Relaxed structures from a DFT study of an N dangling bond (backed by two Si) near the interface of SiO2 on Si3N4 (model 2)

They can include metastable forms and reference structures, such as a clean host or a free molecule. Learned potentials proposed many of the starting structures, and made any amorphous part.

A periodic cell (H33N162O144Si188, net moment 1 μB), relaxed in HSE06:
527
Lattice="11.3 11.3 0 -11.3 11.3 0 -0.2279 0.9257 25.4412" pbc="T T T"
O -1.438 2.14 0.108
O 3.102 3.405 0.139
O -0.807 9.267 0.115
Si -9.781 11.962 0.146
Si 1.517 11.962 0.144
O -1.443 13.436 0.104
O 3.105 14.689 0.133
O -0.807 20.559 0.127
H -4.961 16.317 0.318
H -4.994 5.016 0.375
H -8.869 9.177 0.687
H 2.436 9.188 0.681
N -4.07 5.169 0.758
O -0.632 6.547 0.829
N -4.073 16.47 0.775
O -0.63 17.837 0.829
N 2.082 5.834 0.873
H -3.692 8.986 0.922
Si -2.59 12.584 0.901
Si 8.71 12.583 0.896
N 2.084 17.112 0.867
O -8.384 12.24 0.97
O 2.912 12.232 0.971
H 2.531 6.682 1.203
N -4.333 8.276 1.228
N 6.917 8.25 1.173
N -10.964 11.459 1.249
N 0.332 11.457 1.246
H 2.612 17.926 1.158
Si 0.236 9.707 1.29
Si 0.233 21.008 1.296
N -3.96 13.64 1.355
N 7.342 13.643 1.354
N 1.841 9.101 1.496
Si -8.207 13.776 1.475
Si 3.095 13.769 1.474
N 1.835 20.401 1.502
N -1.719 4.228 1.559
N -1.719 15.521 1.563
Si -3.995 6.614 1.663
Si -3.962 17.926 1.651
Si -3.419 3.947 1.794
Si -3.419 15.242 1.799
H -5.647 11.737 1.909
H 5.66 11.734 1.906
N 1.572 2.997 2.22
Si 1.717 4.807 2.206
Si -1.119 5.738 2.173
N 1.573 14.291 2.219
Si 1.723 16.102 2.209
Si -1.112 17.032 2.173
Si -5.293 13.081 2.399
Si 6.012 13.079 2.396
N -5.447 6.653 2.531
Si -5.432 8.339 2.549
Si 5.889 8.375 2.549
N -2.086 12.135 2.506
N 9.217 12.14 2.505
N -6.809 14.036 2.483
N 4.489 14.026 2.484
N 5.882 6.666 2.561
H 5.124 6.013 2.668
N -2.572 17.806 2.75
N -2.574 6.503 2.751
N -0.493 9.767 2.825
Si -0.497 11.489 2.77
Si 10.803 11.493 2.77
N -0.492 21.072 2.835
N -6.986 8.905 2.934
N 4.318 8.893 2.93
N 0.361 5.543 3.042
Si -8.624 9.311 3.01
Si 2.683 9.314 3.006
N 0.363 16.837 3.043
H 5.348 17.31 3.105
H -1.165 9.128 3.215
H -1.188 20.445 3.202
H -8.602 11.673 3.27
H 2.714 11.675 3.262
N -3.815 4.254 3.489
N -3.813 15.552 3.49
N 2.758 4.883 3.569
N 2.754 16.174 3.577
N -8.483 10.851 3.832
N 2.828 10.852 3.824
Si 1.104 2.447 3.89
Si 1.106 13.743 3.889
Si -7.509 14.819 3.932
Si 3.792 14.813 3.931
Si -2.845 12.528 4.003
Si 8.458 12.53 4.001
N -4.51 13.036 3.97
N 6.791 13.035 3.97
N 0.271 0.943 4.113
N -4.838 8.921 4.111
N 6.471 8.928 4.107
N 0.272 12.238 4.111
Si -3.139 5.667 4.17
N 1.958 8.288 4.183
Si -3.139 16.964 4.171
N 1.954 19.584 4.188
H 1.001 8.602 4.333
H 0.996 19.894 4.334
Si 1.214 5.073 4.485
Si 1.216 16.368 4.489
Si -6.498 8.796 4.612
Si 4.805 8.789 4.611
N -8.637 13.706 4.594
N 2.664 13.698 4.594
Si -4.592 14.63 4.722
Si 6.711 14.629 4.72
N 0.347 3.633 4.905
N 0.346 14.927 4.906
N -2.121 2.442 5.054
N -2.123 13.74 5.053
N -6.25 15.053 5.065
N 5.051 15.054 5.063
N -1.735 5.455 5.197
N -4.281 6.415 5.235
N -7.055 7.21 5.195
N 4.245 7.208 5.191
N -2.458 11.264 5.186
N 8.843 11.265 5.185
N -1.735 16.754 5.195
N -4.281 17.72 5.223
Si -3.991 8.122 5.342
Si 7.315 8.123 5.341
Si 2.585 7.422 5.499
N -2.309 8.238 5.53
Si -7.963 11.137 5.464
Si 3.34 11.137 5.459
Si 2.584 18.719 5.501
N -2.305 19.538 5.529
Si -1.228 3.834 5.615
Si -1.228 15.132 5.615
N 1.757 5.915 5.801
Si -10.887 11.571 5.775
Si 0.413 11.568 5.775
N 1.755 17.212 5.804
N -7.056 9.779 5.869
N 4.247 9.779 5.863
N -0.107 9.902 5.924
N -0.104 21.204 5.927
Si -1.85 9.844 5.957
Si 9.454 9.846 5.956
Si 5.531 6.698 6.14
Si -5.771 6.703 6.151
N -7.031 12.406 6.213
N 4.27 12.404 6.213
Si -8.462 13.33 6.243
Si 2.838 13.327 6.244
N -9.335 11.806 6.344
N 1.967 11.8 6.341
Si -2.095 12.562 6.294
Si 9.205 12.564 6.293
N -3.949 15.097 6.269
N 7.35 15.096 6.268
Si -1.74 6.778 6.375
Si -1.738 18.077 6.375
N -5.059 8.224 6.713
N 6.238 8.223 6.703
Si -6.437 15.154 6.819
Si 4.864 15.155 6.818
N -0.538 1.158 6.922
N -0.537 12.457 6.921
N -0.29 7.207 7.149
N 2.056 8.029 7.058
Si 0.51 8.801 7.136
N 2.056 19.327 7.061
Si 0.511 20.101 7.137
Si -5.979 9.577 7.233
Si 5.322 9.578 7.229
N -8.111 14.774 7.158
N 3.189 14.772 7.157
N -0.29 18.506 7.152
Si -4.092 5.178 7.349
Si 1.261 6.457 7.321
N -5.838 16.756 7.297
N 5.46 16.755 7.301
Si 1.261 17.755 7.324
N -1.136 3.805 7.42
N -1.136 15.104 7.42
Si -4.093 16.475 7.355
N -2.51 10.04 7.526
N 8.789 10.039 7.524
N -5.168 11.06 7.504
N 6.133 11.059 7.501
N -2.719 6.172 7.65
N -3.099 12.742 7.646
N 8.2 12.742 7.646
N -2.72 17.471 7.647
Si -6.273 12.365 7.726
Si 5.028 12.365 7.726
Si -4.003 14.151 7.738
Si 7.297 14.152 7.738
N -5.672 13.947 7.828
N 5.627 13.947 7.827
Si -0.468 2.369 8.134
Si -3.608 11.168 8.135
Si 7.693 11.168 8.133
Si -0.468 13.668 8.134
H -2.187 9.377 8.217
H -2.183 20.679 8.217
N 1.127 2.646 8.627
Si 2.362 3.796 8.608
Si -2.03 4.834 8.571
N 0.104 9.511 8.605
H -0.134 10.492 8.572
N 1.128 13.945 8.626
Si 2.363 15.095 8.607
Si -2.029 16.134 8.571
N 0.104 20.811 8.606
H -0.13 21.792 8.574
N -3.598 4.147 8.747
N 1.818 5.479 8.662
N -6.675 9.36 8.743
N 4.626 9.358 8.739
N -3.597 15.446 8.748
N 1.818 16.778 8.665
H -7.148 8.472 8.948
H 4.152 8.471 8.944
N -7.036 12.098 9.289
N 4.265 12.097 9.288
H -3.588 11.011 9.56
H 7.711 11.01 9.559
N -0.931 1.908 9.827
N -0.931 13.207 9.826
N -1.212 5.244 10.017
Si -6.8 10.522 9.96
Si 4.501 10.521 9.958
N -1.212 16.544 10.017
Si 2.206 6.403 10.056
N 3.694 7.271 10.053
N -8.084 14.722 10.132
N 3.216 14.721 10.131
Si 2.207 17.703 10.058
N 3.694 18.571 10.056
Si 0.728 2.165 10.238
Si 0.021 8.822 10.155
Si 0.729 13.464 10.237
Si 0.022 20.122 10.156
H 4.57 6.832 10.294
H 4.571 18.132 10.296
N 1.359 7.833 10.41
N 1.36 19.132 10.412
Si -7.732 13.067 10.52
Si 3.569 13.066 10.519
N -1.543 8.115 10.598
H -4.232 8.417 10.592
H 7.069 8.416 10.591
N -1.542 19.414 10.599
N -9.352 12.447 10.798
N 1.949 12.446 10.797
N -8.219 10.07 10.932
N 3.081 10.069 10.929
Si -1.662 6.509 11.064
Si 2.892 8.399 11.104
N 0.229 10.176 11.148
Si -1.662 17.809 11.064
Si 2.892 19.7 11.107
N 0.229 21.476 11.149
N 0.717 3.522 11.249
N -5.541 10.715 11.155
N 5.76 10.714 11.153
N -3.443 12.867 11.239
N 7.856 12.867 11.238
N 0.717 14.822 11.248
Si -3.028 8.66 11.383
N -2.696 10.332 11.439
N 8.605 10.332 11.438
Si -1.788 13.285 11.373
Si 9.512 13.285 11.374
H -4.049 13.666 11.384
H 7.25 13.666 11.384
Si -3.028 19.96 11.382
Si 2.297 3.978 11.512
Si -0.595 4.506 11.508
Si -9.585 10.958 11.549
Si 1.715 10.957 11.547
Si 2.298 15.277 11.512
Si -0.594 15.806 11.507
N 2.255 5.624 11.584
O -3.24 6.32 11.607
N 2.256 16.923 11.585
O -3.239 17.619 11.606
Si -4.01 11.35 11.74
Si 7.29 11.35 11.739
Si -1.153 10.631 12.014
Si -1.153 21.932 12.014
N -6.885 12.91 12.103
N 4.416 12.909 12.101
N -1.771 3.499 12.188
N -1.771 14.798 12.187
N -0.577 6.036 12.341
N -0.577 17.336 12.34
O 4.646 5.375 12.412
N -0.848 12.278 12.413
N 10.451 12.279 12.414
O 4.646 16.674 12.414
Si -6.195 11.37 12.592
Si 5.105 11.369 12.591
N 3.245 7.872 12.688
N 3.244 19.172 12.691
Si 3.268 6.192 12.834
Si 3.267 17.491 12.835
O -4.25 15.244 12.936
O 7.051 15.244 12.936
O 2.688 3.394 12.956
O 2.688 14.691 12.955
N -3.125 8.252 13.099
N -3.125 19.551 13.098
Si -3.485 6.58 13.257
N -9.739 11.213 13.293
N 1.562 11.211 13.291
Si -3.485 17.88 13.256
H -7.704 8.519 13.377
H 3.599 8.52 13.373
N -4.664 11.398 13.384
N 6.636 11.398 13.382
Si -5.558 16.062 13.424
Si 5.743 16.062 13.424
Si -2.718 3.9 13.537
O -7.229 10.517 13.475
O 4.072 10.515 13.472
Si -7.37 13.844 13.493
Si 3.931 13.842 13.492
Si -2.718 15.2 13.536
N -0.994 10.145 13.653
N -0.994 21.444 13.653
Si -0.047 11.573 13.81
Si -0.049 22.873 13.811
O -4.92 6.186 13.938
O -4.92 17.487 13.938
N -2.42 5.5 14.115
Si -0.887 6.284 14.055
N -2.42 16.8 14.114
Si -0.887 17.584 14.055
O -6.343 14.881 14.228
O 4.958 14.88 14.227
Si -2.117 9.052 14.265
Si -8.396 11.285 14.308
Si 2.905 11.282 14.307
Si -2.116 20.351 14.265
O 2.893 5.771 14.353
O 2.892 17.069 14.355
O -7.842 12.788 14.61
O 3.46 12.785 14.608
O -1.207 7.756 14.72
O -2.537 14.114 14.731
O 8.764 14.114 14.731
O -1.207 19.055 14.72
O 0.327 5.703 14.942
O 0.326 17.002 14.942
Si -4.368 11.004 15.036
Si 6.933 11.004 15.035
O -3.126 9.93 15.235
O 8.174 9.929 15.234
O 0.063 0.891 15.27
O 0.065 12.192 15.268
Si 1.823 5.567 15.546
Si 1.821 16.867 15.547
O -5.684 10.324 15.713
O 5.617 10.323 15.71
O -8.41 10.549 15.737
O 2.892 10.544 15.735
O -4.145 12.395 15.875
O 7.156 12.395 15.874
O 1.883 4.074 16.17
Si -3.019 13.518 16.169
Si 8.281 13.52 16.169
O 1.881 15.376 16.174
Si -7.044 10.154 16.554
Si 4.257 10.152 16.552
O 2.186 6.667 16.675
O 2.183 17.97 16.674
Si -0.332 0.876 16.843
Si -0.331 12.177 16.841
O -7.256 8.607 16.934
O 4.047 8.605 16.935
O -1.87 12.653 16.931
O 9.43 12.656 16.933
O -3.48 14.814 17.058
O 7.82 14.818 17.055
O 3.041 13.346 17.349
Si 1.787 3.047 17.412
O -2.301 5.972 17.415
O -8.256 13.348 17.354
Si 1.786 14.347 17.413
O -2.3 17.266 17.419
O 0.484 2.104 17.472
O -0.641 8.091 17.54
O 0.048 10.715 17.476
O 0.481 13.406 17.472
O -0.641 19.387 17.542
O 0.043 22.014 17.479
Si 2.957 7.674 17.681
Si 2.954 18.976 17.68
Si -3.41 4.883 17.948
O -6.971 11.082 17.869
O 4.331 11.082 17.865
Si -3.41 16.179 17.951
O -4.901 5.554 18.069
O -4.901 16.848 18.072
Si 0.239 9.274 18.243
Si 0.235 20.573 18.245
Si -1.21 6.778 18.319
O 1.789 8.681 18.311
Si -1.208 18.073 18.321
O 1.787 19.982 18.312
Si -7.54 12.449 18.477
Si 3.762 12.45 18.471
O 3.94 6.772 18.653
O 3.938 18.075 18.651
O 1.773 3.883 18.785
O 0.073 5.883 18.772
O 1.773 15.176 18.791
O 0.076 17.177 18.77
O 4.962 13.361 19.05
O -6.339 13.356 19.06
Si -6.052 17.238 19.178
Si 5.249 17.242 19.175
O -2.823 4.556 19.414
O -2.828 15.85 19.42
Si 0.821 4.787 19.714
O -1.917 7.318 19.681
O -0.446 9.479 19.722
O -8.58 12.114 19.691
O 2.725 12.115 19.686
Si 0.822 16.084 19.717
O -1.913 18.607 19.685
O -0.45 20.774 19.724
O -6.618 15.861 19.822
O 4.684 15.865 19.817
O -2.536 13.414 20.123
O 8.766 13.418 20.112
O -0.385 3.869 20.331
Si -6.357 14.363 20.325
Si 4.948 14.366 20.317
O -0.387 15.168 20.337
Si -1.988 3.642 20.441
O -5.3 6.733 20.384
Si -1.99 14.941 20.447
O -5.298 18.027 20.386
Si -1.433 8.533 20.63
Si -1.434 19.826 20.634
O 1.869 5.44 20.766
O -4.872 11.762 20.798
O 6.431 11.765 20.79
O 1.87 16.738 20.767
Si -3.831 12.992 21.006
Si 7.473 12.994 21
O -4.884 14.251 21.006
O 6.421 14.255 20.995
O -2.771 9.198 21.262
Si -8.366 12.444 21.266
Si 2.945 12.446 21.261
O -7.572 13.884 21.318
O 3.735 13.887 21.312
O -2.777 20.484 21.26
O -0.521 7.972 21.845
O -0.52 19.268 21.847
O -2.415 4.019 21.944
O -7.327 11.349 21.881
O 3.979 11.35 21.876
Si -5.397 6.508 21.995
O -2.419 15.316 21.951
Si -5.398 17.808 21.998
Si 2.652 6.039 22.074
Si -5.74 11.328 22.136
Si 5.568 11.329 22.131
O -9.783 12.398 22.055
O 1.528 12.403 22.051
Si 2.653 17.339 22.076
O 4.276 6.257 22.209
O 2.096 7.551 22.176
O 4.277 17.557 22.209
O 2.098 18.851 22.175
O -5.197 9.865 22.415
O 6.103 9.863 22.405
O -3.144 12.625 22.435
O 8.161 12.63 22.426
Si -3.779 9.114 22.548
Si 7.52 9.111 22.553
O 1.112 9.925 22.575
O -4.681 16.506 22.607
O 6.626 16.509 22.599
O 1.111 21.224 22.579
O -4.428 7.629 22.709
Si 0.808 8.355 22.676
O -4.433 18.925 22.716
Si 0.808 19.654 22.678
Si -10.52 11.398 23.127
Si 0.791 11.402 23.119
Si -3.389 4.435 23.169
Si -3.394 15.733 23.173
O 2.138 5.057 23.252
O 2.136 16.358 23.253
O -0.819 11.546 23.374
O 10.475 11.535 23.392
O 5.877 12.251 23.45
O -5.431 12.246 23.46
O 8.39 9.814 23.749
O -2.914 9.82 23.756
Si -3.969 12.877 23.808
Si 7.34 12.879 23.802
O 7.241 14.476 23.947
O -4.062 14.472 23.953
O -2.411 5.187 24.215
O 0.568 7.978 24.213
O -2.422 16.485 24.224
O 0.573 19.273 24.214
Si -1.945 10.962 24.442
Si 9.339 10.949 24.463
O 1.046 2.84 24.567
Si 1.56 4.386 24.593
O -9.794 11.623 24.572
O 1.502 11.622 24.57
O 1.041 14.138 24.564
Si 1.56 15.684 24.594
N 0.149 5.264 25.085
N -3.054 12.203 25.121
N 8.252 12.215 25.114
N 0.144 16.559 25.083
Si -1.442 4.666 25.43
Si 0.416 6.945 25.413
Si -1.444 15.964 25.431
Si 0.42 18.24 25.413
